Relaxed structures from a DFT study of a Si dangling bond (backed by three O) near the interface of SiO2 on the polar faces of 4H-SiC

They can include metastable forms and reference structures, such as a clean host or a free molecule. Learned potentials proposed many of the starting structures, and made any amorphous part.

A reaction's end (C91H8O63Si120), relaxed in r2SCAN:
282
Lattice="11.0972 0 0 -0.4268 11.089 0 -0.8096 0.6209 25.9901" pbc="T T T"
C 4.05 4.639 0.493
C 4.921 1.639 0.633
C 3.16 7.629 0.614
C 10.84 0.115 0.749
C 7.951 1.045 0.722
C 1.875 2.385 0.746
C 0.96 5.305 0.713
C 6.147 6.866 0.685
C 8.266 9.03 0.687
C 2.307 10.564 0.744
C 10.003 3.055 0.771
C 7.023 3.893 0.763
C 9.172 6.07 0.801
C 0.173 8.292 0.789
C 5.294 9.819 0.769
Si 3.615 2.902 1.222
Si 2.743 5.857 1.157
Si 6.586 2.179 1.334
Si 5.728 5.133 1.28
Si 7.843 7.324 1.339
Si 4.867 8.088 1.319
Si 1.885 8.822 1.33
Si 7.023 10.325 1.257
Si 4.023 11.046 1.348
Si 1.449 0.665 1.366
Si 0.595 3.583 1.369
Si 8.727 4.321 1.377
Si -0.236 6.588 1.422
Si 9.973 9.502 1.364
Si 9.623 1.368 1.481
C 2.741 5.846 3.113
C 1.459 0.671 3.246
C 6.585 2.154 3.222
C 3.611 2.901 3.15
C 0.61 3.612 3.248
C 8.726 4.359 3.249
C 5.719 5.114 3.182
C 7.866 7.322 3.221
C 4.869 8.075 3.204
C 1.896 8.808 3.219
C 9.991 9.524 3.245
C 7.025 10.314 3.178
C 4.026 11.039 3.227
C 9.593 1.391 3.316
C -0.231 6.574 3.275
Si 6.162 0.432 3.848
Si 3.176 1.181 3.845
Si 5.301 3.389 3.83
Si 2.332 4.128 3.809
Si 7.429 5.597 3.842
Si 4.439 6.343 3.811
Si 1.488 7.075 3.839
Si 6.582 8.573 3.824
Si 0.201 1.898 3.908
Si 8.289 2.635 3.878
Si 10.436 4.846 3.88
Si 9.573 7.807 3.876
Si 3.598 9.309 3.853
Si 0.61 10.029 3.868
Si 8.717 10.753 3.886
C 6.162 0.42 5.742
C 3.176 1.175 5.748
C 5.305 3.383 5.732
C 2.335 4.128 5.723
C 7.434 5.598 5.735
C 4.446 6.345 5.717
C 1.485 7.076 5.736
C 6.582 8.568 5.725
C 3.6 9.306 5.748
C 0.193 1.9 5.783
C 8.289 2.634 5.759
C 10.435 4.852 5.759
C 9.577 7.809 5.759
C 0.614 10.032 5.763
C 8.716 10.757 5.767
Si 1.474 0.671 6.394
Si 9.571 1.398 6.377
Si 6.578 2.14 6.369
Si 3.605 2.895 6.377
Si 0.632 3.631 6.372
Si 8.72 4.363 6.364
Si 5.722 5.113 6.352
Si 2.755 5.846 6.373
Si -0.224 6.581 6.363
Si 7.857 7.33 6.354
Si 4.877 8.069 6.362
Si 1.9 8.8 6.38
Si 10.003 9.534 6.39
Si 7.007 10.28 6.386
Si 4.029 11.029 6.381
C 8.724 4.361 8.242
C 5.72 5.115 8.237
C -0.219 6.585 8.24
C 7.856 7.336 8.231
C 1.473 0.674 8.284
C 9.57 1.395 8.25
C 6.575 2.131 8.252
C 3.607 2.889 8.278
C 0.638 3.631 8.252
C 2.753 5.845 8.272
C 4.88 8.067 8.258
C 1.901 8.8 8.271
C 10.005 9.539 8.274
C 7.008 10.283 8.279
C 4.028 11.024 8.279
Si 10.033 3.111 8.846
Si 6.986 3.862 8.834
Si 9.156 6.118 8.823
Si 7.868 0.922 8.91
Si 4.876 1.656 8.934
Si 1.904 2.405 8.921
Si 4.027 4.612 8.914
Si 1.046 5.35 8.906
Si 6.158 6.835 8.885
Si 3.182 7.569 8.912
Si 0.191 8.304 8.896
Si 8.29 9.049 8.898
Si 5.302 9.787 8.916
Si 2.325 10.527 8.91
Si -0.67 11.27 8.903
C 10.046 3.099 10.708
C 6.979 3.852 10.686
C 9.156 6.123 10.673
C 7.872 0.926 10.822
C 1.903 2.413 10.829
C 4.033 4.613 10.822
C 1.046 5.346 10.817
C 6.16 6.833 10.783
C 3.187 7.571 10.819
C 0.187 8.299 10.787
C 8.29 9.048 10.794
C 5.303 9.786 10.822
C 2.32 10.528 10.799
C -0.673 11.278 10.796
C 4.875 1.654 10.864
Si 8.726 4.358 11.104
Si 1.466 0.679 11.41
Si 5.765 5.096 11.393
Si -0.263 6.565 11.399
Si 7.876 7.303 11.39
Si 1.89 8.802 11.418
Si 10.008 9.546 11.396
Si 7.015 10.282 11.438
Si 9.582 1.43 11.452
Si 6.6 2.167 11.452
Si 3.598 2.905 11.503
Si 0.598 3.625 11.458
Si 2.758 5.847 11.456
Si 4.896 8.062 11.465
Si 4.015 11.001 11.476
C 8.734 4.343 12.829
C 1.471 0.681 13.269
C 5.811 5.084 13.274
C -0.29 6.537 13.302
C 7.896 7.275 13.289
C 1.871 8.798 13.292
C 10.011 9.562 13.266
C 7.016 10.281 13.327
C 9.58 1.456 13.431
C 6.616 2.178 13.386
C 0.56 3.627 13.413
C 2.777 5.861 13.362
C 4.913 8.055 13.412
C 4.013 10.983 13.397
C 3.583 2.925 13.47
Si 7.631 5.441 13.805
Si 8.351 2.883 13.887
Si 10.191 4.796 13.858
Si 4.547 6.296 13.936
Si 1.416 7.075 13.902
Si 9.591 7.819 13.852
Si 0.612 10.047 13.888
Si 8.724 10.783 13.93
Si 6.163 0.428 13.959
Si 3.159 1.151 13.963
Si 0.219 1.876 14
Si 5.351 3.418 13.979
Si 2.243 4.197 14.048
Si 6.656 8.53 13.969
Si 3.549 9.218 14.03
C 8.716 4.412 15.153
H 1.256 7.149 15.35
O 9.536 7.956 15.484
O 0.665 10.211 15.537
O 6.047 0.414 15.578
O 2.953 1.028 15.596
O 5.551 3.632 15.606
O 4.77 6.146 15.563
O 6.986 8.576 15.604
O 3.309 8.946 15.646
O 8.731 10.532 15.565
O 0.419 1.656 15.666
O 1.984 4.48 15.663
Si 8.487 9.02 16.133
Si 1.528 0.544 16.223
H 8.694 4.456 16.239
Si 5.213 4.916 16.552
Si 6.205 0.744 17.132
H 10.38 1.69 17.13
Si 2.425 5.115 17.098
O 2.477 6.732 17.096
Si 3.081 8.239 17.104
O 7.417 1.793 17.304
O 3.888 4.496 17.395
O 4.849 1.447 17.715
O 6.266 5.34 17.68
O 8.764 8.98 17.701
O 4.552 8.214 17.755
O 1.227 11.5 17.826
O 6.075 10.43 17.893
O 9.971 1.486 17.984
O 2.081 9.088 18.061
O 1.507 4.59 18.325
Si 8.576 2.172 18.365
O 8.713 3.786 18.463
Si 5.575 9.073 18.636
O 8.924 6.482 18.669
Si 8.399 7.991 18.922
Si 1.471 10.31 18.93
O 6.787 8.083 19.033
Si 4.51 2.166 19.119
O 2.989 2.625 19.289
Si 5.707 5.507 19.332
O 5.53 3.43 19.441
Si 8.638 5.078 19.446
O 0.055 10.016 19.639
Si 1.87 3.731 19.659
O 8.076 1.551 19.789
H 6.259 3.176 20.025
O 4.848 9.531 19.992
O 7.177 5.212 20.115
O 0.515 3.015 20.187
O 2.497 10.655 20.162
O 4.96 1.133 20.266
O 9.055 8.569 20.267
O 9.749 4.86 20.606
Si 4.046 10.735 20.674
Si 10.074 9.699 20.799
O 2.413 4.664 20.89
O 9.204 10.994 21.24
Si 8.643 1.189 21.263
Si -0.543 3.625 21.272
O 9.52 2.475 21.723
O 1.034 6.73 21.746
O -0.256 9.06 22.077
O 7.326 0.955 22.2
Si 1.625 5.276 22.172
O 4.507 10.671 22.224
O 0.369 4.257 22.478
Si 0.173 7.665 22.751
Si 5.608 11.53 23.067
O 9.947 6.817 23.194
O 2.501 5.527 23.512
O 5.204 1.582 23.82
O 1.121 7.939 24.041
O 8.821 4.469 24.087
O 4.086 3.709 24.206
O 9.757 2.04 24.307
O 5.064 5.995 24.3
O 3.923 8.189 24.256
O 6.664 8.254 24.265
O 2.382 10.126 24.323
O 8.697 10.385 24.317
O 6.153 10.662 24.3
O -0.012 11.242 24.32
O 2.606 1.591 24.355
Si 9.578 5.888 24.458
Si 3.66 5.186 24.596
Si 4.058 2.216 24.741
Si 5.308 7.518 24.807
Si 2.429 8.57 24.756
Si 7.307 9.675 24.826
Si 1.488 11.325 24.893
Si 9.622 11.633 24.876
Si 8.789 3.131 25.034
O 7.436 2.148 25.312
O -0.106 5.673 25.272
O 8.535 6.771 25.342
H 0.984 3.018 25.64
H 6.244 4.503 25.658
H -0.656 8.866 25.684
H 4.45 10.451 25.667

A reaction's end (C91H8O63Si120), relaxed in HSE06:
282
Lattice="11.0972 0 0 -0.4268 11.089 0 -0.8096 0.6209 25.9901" pbc="T T T"
C 4.057 4.635 0.512
C 3.165 7.626 0.636
C 7.962 1.049 0.742
C 4.934 1.635 0.657
C 0.968 5.301 0.732
C 6.153 6.864 0.712
C 8.271 9.033 0.711
C 10.85 0.115 0.779
C 1.886 2.382 0.772
C 10.013 3.053 0.803
C 7.031 3.892 0.789
C 9.183 6.069 0.814
C 0.181 8.291 0.815
C 5.304 9.819 0.791
C 2.316 10.562 0.771
Si 3.626 2.899 1.243
Si 2.75 5.853 1.18
Si 5.734 5.13 1.302
Si 4.873 8.088 1.34
Si 7.032 10.329 1.281
Si 1.458 0.663 1.392
Si 6.596 2.177 1.361
Si 0.606 3.58 1.397
Si 8.736 4.321 1.4
Si -0.228 6.586 1.445
Si 7.852 7.323 1.357
Si 1.893 8.82 1.353
Si 9.979 9.501 1.387
Si 4.033 11.045 1.371
Si 9.632 1.366 1.51
C 2.749 5.844 3.13
C 6.593 2.152 3.245
C 3.62 2.899 3.168
C 5.726 5.113 3.201
C 7.874 7.32 3.238
C 4.876 8.074 3.223
C 1.904 8.806 3.239
C 7.033 10.314 3.198
C 4.034 11.037 3.248
C 1.468 0.669 3.269
C 9.601 1.389 3.342
C 0.618 3.61 3.272
C 8.734 4.358 3.27
C -0.223 6.572 3.297
C 9.998 9.522 3.266
Si 5.308 3.388 3.848
Si 2.341 4.127 3.826
Si 4.447 6.342 3.827
Si 6.59 8.573 3.839
Si 6.17 0.43 3.866
Si 3.184 1.18 3.862
Si 0.21 1.896 3.927
Si 8.297 2.634 3.896
Si 10.444 4.845 3.897
Si 7.436 5.596 3.858
Si 1.496 7.073 3.855
Si 9.58 7.805 3.892
Si 3.605 9.308 3.87
Si 0.617 10.027 3.885
Si 8.724 10.751 3.904
C 5.312 3.382 5.746
C 2.343 4.126 5.735
C 7.441 5.597 5.747
C 4.452 6.344 5.729
C 1.493 7.074 5.749
C 6.589 8.567 5.736
C 6.169 0.417 5.756
C 3.183 1.174 5.762
C 0.2 1.898 5.799
C 8.296 2.633 5.773
C 10.442 4.85 5.773
C 9.584 7.808 5.772
C 3.606 9.305 5.762
C 0.621 10.03 5.777
C 8.723 10.755 5.782
Si 1.481 0.669 6.405
Si 9.578 1.396 6.387
Si 6.584 2.138 6.378
Si 3.612 2.894 6.388
Si 0.64 3.63 6.382
Si 8.727 4.362 6.374
Si 5.728 5.112 6.361
Si 2.762 5.845 6.383
Si -0.216 6.579 6.371
Si 7.863 7.329 6.362
Si 4.884 8.068 6.371
Si 1.907 8.799 6.39
Si 10.01 9.532 6.4
Si 7.014 10.278 6.397
Si 4.036 11.027 6.391
C 8.73 4.359 8.249
C 5.725 5.114 8.242
C -0.212 6.584 8.245
C 7.861 7.335 8.236
C 1.479 0.672 8.292
C 9.576 1.393 8.257
C 6.58 2.128 8.259
C 3.613 2.887 8.285
C 0.645 3.63 8.258
C 2.759 5.844 8.279
C 4.886 8.066 8.264
C 1.907 8.799 8.279
C 10.011 9.537 8.282
C 7.013 10.282 8.287
C 4.034 11.023 8.286
Si 10.04 3.107 8.848
Si 6.991 3.86 8.834
Si 9.162 6.118 8.823
Si 7.874 0.92 8.915
Si 4.882 1.654 8.94
Si 1.91 2.403 8.924
Si 4.033 4.61 8.916
Si 1.053 5.348 8.91
Si 6.163 6.834 8.887
Si 3.188 7.568 8.915
Si 0.198 8.303 8.9
Si 8.296 9.048 8.902
Si 5.308 9.786 8.921
Si 2.332 10.525 8.915
Si -0.665 11.268 8.907
C 10.052 3.095 10.706
C 6.982 3.85 10.682
C 9.162 6.123 10.669
C 7.877 0.925 10.823
C 1.907 2.412 10.827
C 4.037 4.611 10.821
C 1.051 5.344 10.817
C 6.165 6.832 10.782
C 3.192 7.569 10.819
C 0.193 8.297 10.788
C 8.294 9.047 10.794
C 5.308 9.786 10.823
C 2.327 10.526 10.801
C -0.669 11.276 10.796
C 4.879 1.652 10.866
Si 8.732 4.356 11.088
Si 1.471 0.677 11.405
Si 6.605 2.166 11.448
Si 5.771 5.095 11.385
Si -0.258 6.562 11.394
Si 7.881 7.301 11.384
Si 1.896 8.801 11.416
Si 10.013 9.544 11.392
Si 7.019 10.282 11.437
Si 9.586 1.427 11.451
Si 3.6 2.903 11.498
Si 0.603 3.623 11.454
Si 2.764 5.845 11.451
Si 4.9 8.062 11.461
Si 4.021 11 11.479
C 8.739 4.339 12.811
C 1.475 0.679 13.261
C 5.817 5.082 13.264
C -0.286 6.532 13.292
C 7.9 7.269 13.278
C 1.877 8.797 13.289
C 10.015 9.559 13.259
C 7.019 10.281 13.324
C 9.582 1.454 13.426
C 6.62 2.179 13.378
C 0.562 3.627 13.406
C 2.783 5.86 13.354
C 4.918 8.056 13.401
C 4.019 10.981 13.4
C 3.581 2.923 13.458
Si 10.192 4.793 13.839
Si 7.638 5.437 13.786
Si 9.595 7.814 13.84
Si 8.355 2.882 13.869
Si 4.555 6.299 13.917
Si 1.42 7.072 13.89
Si 0.617 10.047 13.879
Si 8.728 10.775 13.924
Si 6.168 0.431 13.963
Si 3.16 1.148 13.958
Si 0.223 1.874 13.989
Si 5.348 3.416 13.956
Si 2.245 4.198 14.038
Si 6.664 8.527 13.955
Si 3.554 9.215 14.03
C 8.719 4.407 15.127
H 1.26 7.143 15.337
O 4.792 6.162 15.544
O 9.539 7.943 15.47
O 0.668 10.214 15.523
O 6.062 0.448 15.579
O 2.949 1.028 15.587
O 0.425 1.657 15.648
O 5.511 3.631 15.585
O 6.992 8.561 15.585
O 3.324 8.939 15.647
O 8.735 10.512 15.554
O 1.988 4.487 15.653
Si 8.487 9.002 16.119
Si 1.526 0.543 16.213
H 8.701 4.448 16.212
Si 5.181 4.915 16.512
Si 6.213 0.753 17.142
H 10.391 1.767 17.083
Si 2.396 5.137 17.088
O 2.439 6.752 17.082
Si 3.071 8.248 17.107
O 7.444 1.778 17.325
O 3.874 4.572 17.396
O 6.264 5.278 17.648
O 4.88 1.467 17.739
O 8.749 8.945 17.686
O 4.525 8.193 17.794
O 1.219 11.492 17.813
O 10.012 1.551 17.943
O 6.058 10.41 17.86
O 2.072 9.097 18.057
O 1.504 4.594 18.323
Si 8.602 2.16 18.383
O 8.708 3.782 18.508
Si 5.57 9.074 18.637
O 8.941 6.482 18.708
Si 8.383 7.989 18.93
Si 1.473 10.32 18.932
O 6.774 8.076 19.037
Si 4.544 2.221 19.136
Si 5.868 5.04 19.242
O 2.984 2.61 19.271
O 5.472 3.489 19.41
Si 8.686 5.075 19.483
Si 1.881 3.716 19.646
H 4.82 5.939 19.713
O 0.066 10.021 19.655
O 8.173 1.463 19.779
O 4.86 9.56 19.989
O 7.21 5.231 20.127
O 0.525 3.015 20.183
O 2.508 10.66 20.152
O 4.953 1.167 20.279
O 9.044 8.597 20.258
O 9.776 4.853 20.646
Si 4.055 10.77 20.666
Si 10.088 9.69 20.813
O 2.433 4.66 20.871
Si 8.673 1.166 21.278
Si -0.517 3.601 21.288
O 9.245 10.977 21.309
O 9.544 2.46 21.734
O 1.056 6.698 21.764
O -0.242 9.012 22.068
O 7.349 0.94 22.204
Si 1.656 5.246 22.173
O 4.516 10.688 22.217
O 0.413 4.219 22.483
Si 0.196 7.635 22.764
Si 5.624 11.532 23.063
O 9.975 6.791 23.223
O 2.535 5.495 23.509
O 5.224 1.572 23.841
O 1.147 7.922 24.047
O 8.833 4.463 24.128
O 4.12 3.702 24.242
O 9.756 2.035 24.339
O 5.073 5.998 24.325
O 3.932 8.189 24.286
O 6.673 8.251 24.303
O 6.165 10.655 24.294
O 2.628 1.585 24.383
O 2.378 10.12 24.351
O 8.71 10.381 24.358
O -0.002 11.254 24.353
Si 9.592 5.879 24.492
Si 3.678 5.176 24.616
Si 4.081 2.205 24.762
Si 5.314 7.519 24.836
Si 2.437 8.566 24.778
Si 7.312 9.679 24.847
Si 1.498 11.326 24.92
Si 9.631 11.632 24.907
Si 8.796 3.124 25.07
O -0.098 5.67 25.312
O 7.446 2.146 25.357
O 8.555 6.765 25.373
H 0.994 3.011 25.668
H 6.251 4.5 25.685
H -0.648 8.867 25.711
H 4.465 10.451 25.688

A reaction's end (C91H8O63Si120), relaxed in HSE06:
282
Lattice="11.0972 0 0 -0.4268 11.089 0 -0.8096 0.6209 25.9901" pbc="T T T"
C 4.059 4.636 0.513
C 3.165 7.626 0.636
C 7.962 1.049 0.742
C 4.935 1.634 0.656
C 0.967 5.301 0.73
C 6.153 6.866 0.713
C 8.271 9.034 0.711
C 10.85 0.116 0.775
C 1.887 2.383 0.769
C 10.013 3.053 0.799
C 7.031 3.892 0.789
C 9.182 6.069 0.812
C 0.18 8.292 0.813
C 5.304 9.819 0.789
C 2.317 10.562 0.769
Si 3.627 2.899 1.241
Si 2.75 5.852 1.179
Si 5.734 5.131 1.302
Si 4.873 8.088 1.341
Si 7.032 10.329 1.281
Si 1.458 0.664 1.39
Si 6.596 2.177 1.361
Si 0.606 3.58 1.395
Si 8.736 4.321 1.399
Si -0.228 6.586 1.443
Si 7.852 7.324 1.356
Si 1.893 8.82 1.352
Si 9.98 9.502 1.385
Si 4.033 11.045 1.37
Si 9.632 1.367 1.508
C 2.748 5.844 3.129
C 6.592 2.153 3.244
C 3.619 2.899 3.167
C 5.726 5.113 3.201
C 7.874 7.321 3.237
C 4.875 8.075 3.222
C 1.903 8.807 3.238
C 7.032 10.315 3.197
C 4.033 11.038 3.247
C 1.467 0.67 3.267
C 9.6 1.39 3.34
C 0.618 3.61 3.27
C 8.734 4.359 3.269
C -0.223 6.573 3.295
C 9.997 9.524 3.264
Si 5.308 3.389 3.847
Si 2.34 4.127 3.825
Si 4.446 6.343 3.826
Si 6.59 8.574 3.838
Si 6.169 0.431 3.866
Si 3.183 1.181 3.86
Si 0.209 1.897 3.926
Si 8.297 2.635 3.895
Si 10.443 4.845 3.896
Si 7.436 5.597 3.857
Si 1.495 7.073 3.854
Si 9.579 7.806 3.891
Si 3.604 9.309 3.869
Si 0.616 10.028 3.884
Si 8.724 10.752 3.904
C 5.311 3.382 5.745
C 2.342 4.127 5.733
C 7.44 5.598 5.747
C 4.451 6.345 5.727
C 1.492 7.075 5.747
C 6.588 8.568 5.735
C 6.168 0.419 5.755
C 3.182 1.175 5.76
C 0.199 1.898 5.797
C 8.295 2.634 5.773
C 10.441 4.851 5.771
C 9.582 7.81 5.771
C 3.605 9.306 5.76
C 0.619 10.031 5.776
C 8.722 10.756 5.781
Si 1.48 0.67 6.404
Si 9.577 1.397 6.387
Si 6.583 2.139 6.378
Si 3.611 2.894 6.387
Si 0.639 3.63 6.38
Si 8.726 4.363 6.373
Si 5.727 5.113 6.359
Si 2.761 5.846 6.381
Si -0.218 6.581 6.369
Si 7.862 7.33 6.361
Si 4.882 8.069 6.369
Si 1.905 8.8 6.388
Si 10.008 9.534 6.4
Si 7.013 10.28 6.396
Si 4.034 11.028 6.39
C 8.73 4.36 8.25
C 5.725 5.115 8.239
C -0.214 6.586 8.243
C 7.859 7.337 8.235
C 1.477 0.674 8.292
C 9.575 1.394 8.258
C 6.579 2.129 8.258
C 3.612 2.888 8.283
C 0.643 3.63 8.255
C 2.757 5.845 8.276
C 4.884 8.068 8.262
C 1.904 8.801 8.276
C 10.009 9.539 8.282
C 7.012 10.284 8.286
C 4.032 11.025 8.284
Si 6.989 3.861 8.834
Si 9.16 6.119 8.821
Si 7.873 0.922 8.917
Si 4.881 1.655 8.938
Si 1.908 2.405 8.924
Si 10.04 3.108 8.85
Si 4.032 4.611 8.913
Si 1.049 5.348 8.905
Si 6.162 6.835 8.884
Si 3.186 7.57 8.911
Si 0.195 8.305 8.899
Si 8.294 9.05 8.902
Si 5.307 9.789 8.918
Si 2.33 10.527 8.914
Si -0.666 11.27 8.909
C 10.054 3.096 10.711
C 6.981 3.851 10.682
C 9.158 6.124 10.667
C 7.876 0.927 10.826
C 1.906 2.413 10.828
C 4.036 4.612 10.815
C 1.044 5.344 10.808
C 6.162 6.835 10.778
C 3.188 7.572 10.812
C 0.19 8.299 10.787
C 8.292 9.049 10.795
C 5.307 9.79 10.819
C 2.325 10.528 10.801
C -0.67 11.277 10.798
C 4.879 1.654 10.863
Si 8.73 4.357 11.089
Si 1.47 0.68 11.408
Si 5.769 5.097 11.383
Si 2.755 5.844 11.435
Si -0.263 6.564 11.39
Si 7.878 7.302 11.383
Si 1.893 8.802 11.414
Si 10.011 9.546 11.394
Si 7.017 10.284 11.439
Si 9.586 1.428 11.456
Si 6.603 2.169 11.451
Si 3.6 2.904 11.494
Si 0.605 3.627 11.461
Si 4.897 8.067 11.453
Si 4.019 11.003 11.476
C 8.738 4.339 12.81
C 1.473 0.682 13.265
C 5.812 5.089 13.263
C 2.769 5.857 13.324
C -0.291 6.533 13.287
C 7.896 7.27 13.276
C 1.872 8.797 13.288
C 10.013 9.559 13.264
C 7.016 10.282 13.329
C 9.582 1.453 13.433
C 6.618 2.183 13.384
C 3.584 2.921 13.447
C 0.572 3.634 13.425
C 4.911 8.063 13.387
C 4.016 10.984 13.397
Si 10.192 4.794 13.841
Si 7.637 5.437 13.79
Si 9.592 7.813 13.837
Si 8.356 2.884 13.873
Si 4.526 6.307 13.879
Si 1.417 7.067 13.878
Si 0.615 10.049 13.883
Si 8.726 10.773 13.933
Si 6.164 0.434 13.963
Si 3.16 1.151 13.958
Si 0.224 1.878 13.996
Si 5.342 3.422 13.957
Si 2.27 4.198 14.046
Si 6.656 8.524 13.952
Si 3.549 9.219 14.025
C 8.724 4.407 15.126
H 1.271 7.113 15.328
O 4.66 6.179 15.501
O 9.536 7.933 15.468
O 0.668 10.22 15.528
O 6.044 0.447 15.58
O 2.953 1.032 15.59
O 5.471 3.651 15.586
O 6.982 8.55 15.586
O 3.315 8.95 15.643
O 8.73 10.495 15.564
O 0.426 1.663 15.656
O 2.134 4.462 15.679
Si 8.48 8.983 16.12
Si 1.528 0.551 16.216
H 8.696 4.455 16.209
Si 5.222 4.988 16.464
Si 6.24 0.768 17.135
H 10.436 1.849 17.134
Si 2.499 5.152 17.113
O 2.404 6.768 17.096
Si 3.057 8.251 17.098
O 6.558 5.477 17.208
O 7.537 1.708 17.277
O 4.017 4.727 17.503
O 4.979 1.585 17.748
H 6.462 6.313 17.675
O 8.731 8.899 17.691
O 4.521 8.169 17.774
O 1.219 11.507 17.819
O 6.01 10.42 17.873
O 10.072 1.662 18.008
O 2.095 9.123 18.066
O 1.584 4.564 18.311
Si 8.604 2.161 18.398
O 8.572 3.773 18.567
Si 5.528 9.077 18.634
O 8.796 6.444 18.79
Si 1.474 10.337 18.938
Si 8.344 7.983 18.958
O 6.728 8.06 19.016
Si 4.645 2.269 19.179
O 3.083 2.639 19.299
O 5.586 3.522 19.552
Si 8.622 5.032 19.572
Si 1.943 3.713 19.65
O 0.064 10.014 19.65
O 8.171 1.413 19.771
O 4.812 9.527 19.992
O 0.609 2.972 20.192
O 2.499 10.692 20.166
O 5.008 1.137 20.265
O 9.014 8.617 20.263
O 7.285 5.152 20.475
O 9.873 4.827 20.573
Si 4.05 10.767 20.669
Si 5.76 4.64 20.763
Si 10.088 9.688 20.814
O 2.455 4.683 20.871
Si 8.685 1.159 21.274
Si -0.461 3.579 21.258
O 9.259 10.976 21.328
O 9.561 2.463 21.692
O 1.061 6.697 21.767
O -0.244 8.999 22.061
O 7.359 0.957 22.209
Si 1.67 5.249 22.174
O 4.527 10.687 22.216
O 0.439 4.204 22.474
Si 0.196 7.628 22.765
Si 5.631 11.536 23.062
O 9.974 6.782 23.218
O 2.535 5.502 23.518
O 5.227 1.579 23.831
O 8.828 4.46 24.125
O 1.141 7.923 24.051
O 4.119 3.702 24.245
O 9.748 2.031 24.327
O 5.078 5.997 24.333
O 3.93 8.185 24.286
O 6.671 8.254 24.302
O 2.377 10.117 24.348
O 6.171 10.661 24.294
O 0 11.257 24.349
O 2.633 1.581 24.38
O 8.713 10.377 24.357
Si 9.59 5.875 24.49
Si 3.682 5.178 24.617
Si 4.084 2.205 24.761
Si 5.314 7.52 24.838
Si 2.435 8.564 24.778
Si 7.314 9.679 24.848
Si 1.499 11.325 24.918
Si 9.631 11.632 24.903
Si 8.795 3.122 25.067
O -0.1 5.668 25.31
O 7.444 2.146 25.357
O 8.552 6.763 25.37
H 0.995 3.013 25.665
H 6.251 4.5 25.685
H -0.648 8.868 25.709
H 4.464 10.45 25.687
